Relaxed surfaces of KRh2AsGe (Cmcm)

Miller indices refer to the conventional cell with roughly a = 5.7 Å, b = 13.4 Å, c = 5.7 Å. A slab's termination, or an adsorbate's site, needn't be the most stable one. Unless it was free, the lattice is the bulk crystal's, which may come from another functional.

A (010) slab with C added as an adsorbate (4 As, 1 C, 4 Ge, 4 K and 8 Rh atoms), relaxed in RPBE with the first 17 atoms held:
21
Lattice="5.809 0 0 0 5.8158 0 0 0 29.5226" pbc="T T F"
K 0 1.454 6.952
Ge 2.905 1.454 8.614
As 0 4.362 8.682
Rh 1.45 2.911 10.016
Rh 4.359 2.911 10.016
Rh 1.45 5.812 10.016
Rh 4.359 5.812 10.016
As 0 1.454 11.325
Ge 2.905 4.362 11.394
K 2.905 1.454 13.503
K 0 4.362 13.519
Ge 0 1.454 15.629
As 2.905 4.362 15.698
Rh 1.454 0.003 17.007
Rh 4.355 0.003 17.007
Rh 1.454 2.905 17.007
Rh 4.355 2.905 17.007
C 2.691 1.454 17.72
Ge 5.796 4.362 18.475
As 4.054 1.454 19.078
K 2.809 4.362 20.134

A (010) slab with C added as an adsorbate (4 As, 1 C, 4 Ge, 4 K and 8 Rh atoms), relaxed in RPBE with the first 17 atoms held:
21
Lattice="5.809 0 0 0 5.8158 0 0 0 29.5226" pbc="T T F"
K 0 1.454 6.952
Ge 2.905 1.454 8.614
As 0 4.362 8.682
Rh 1.45 2.911 10.016
Rh 4.359 2.911 10.016
Rh 1.45 5.812 10.016
Rh 4.359 5.812 10.016
As 0 1.454 11.325
Ge 2.905 4.362 11.394
K 2.905 1.454 13.503
K 0 4.362 13.519
Ge 0 1.454 15.629
As 2.905 4.362 15.698
Rh 1.454 0.003 17.007
Rh 4.355 0.003 17.007
Rh 1.454 2.905 17.007
Rh 4.355 2.905 17.007
C 5.808 4.593 17.779
As 2.904 1.501 18.428
Ge 0.001 3.175 19.147
K 2.907 4.522 20.109

A (010) slab (4 As, 4 Ge, 4 K and 8 Rh atoms), relaxed in RPBE with the first 17 atoms held:
20
Lattice="5.809 0 0 0 5.8158 0 0 0 29.5226" pbc="T T F"
K 0 1.454 6.952
Ge 2.905 1.454 8.614
As 0 4.362 8.682
Rh 1.45 2.911 10.016
Rh 4.359 2.911 10.016
Rh 1.45 5.812 10.016
Rh 4.359 5.812 10.016
As 0 1.454 11.325
Ge 2.905 4.362 11.394
K 2.905 1.454 13.503
K 0 4.362 13.519
Ge 0 1.454 15.629
As 2.905 4.362 15.698
Rh 1.454 0.003 17.007
Rh 4.355 0.003 17.007
Rh 1.454 2.905 17.007
Rh 4.355 2.905 17.007
As 2.905 1.453 18.342
Ge 0 4.363 18.409
K 2.904 4.36 20.063

A (010) slab with CH3 added as an adsorbate (4 As, 1 C, 4 Ge, 3 H, 4 K and 8 Rh atoms), relaxed in RPBE with the first 17 atoms held:
24
Lattice="5.809 0 0 0 5.8158 0 0 0 29.5226" pbc="T T F"
K 0 1.454 6.952
Ge 2.905 1.454 8.614
As 0 4.362 8.682
Rh 1.45 2.911 10.016
Rh 4.359 2.911 10.016
Rh 1.45 5.812 10.016
Rh 4.359 5.812 10.016
As 0 1.454 11.325
Ge 2.905 4.362 11.394
K 2.905 1.454 13.503
K 0 4.362 13.519
Ge 0 1.454 15.629
As 2.905 4.362 15.698
Rh 1.454 0.003 17.007
Rh 4.355 0.003 17.007
Rh 1.454 2.905 17.007
Rh 4.355 2.905 17.007
Ge 0 4.339 18.314
As 2.905 1.489 18.369
K 2.905 4.603 19.977
C 0 3.946 20.372
H 0.858 3.302 20.617
H 4.951 3.302 20.617
H 0 4.84 21.018

A (010) slab with CH3 added as an adsorbate (4 As, 1 C, 4 Ge, 3 H, 4 K and 8 Rh atoms), relaxed in RPBE with the first 17 atoms held:
24
Lattice="5.809 0 0 0 5.8158 0 0 0 29.5226" pbc="T T F"
K 0 1.454 6.952
Ge 2.905 1.454 8.614
As 0 4.362 8.682
Rh 1.45 2.911 10.016
Rh 4.359 2.911 10.016
Rh 1.45 5.812 10.016
Rh 4.359 5.812 10.016
As 0 1.454 11.325
Ge 2.905 4.362 11.394
K 2.905 1.454 13.503
K 0 4.362 13.519
Ge 0 1.454 15.629
As 2.905 4.362 15.698
Rh 1.454 0.003 17.007
Rh 4.355 0.003 17.007
Rh 1.454 2.905 17.007
Rh 4.355 2.905 17.007
As 2.878 1.454 18.277
Ge 0.043 4.362 18.426
K 3.149 4.36 20.03
C 2.388 1.457 20.321
H 1.745 0.588 20.513
H 1.729 2.317 20.505
H 3.265 1.467 20.989
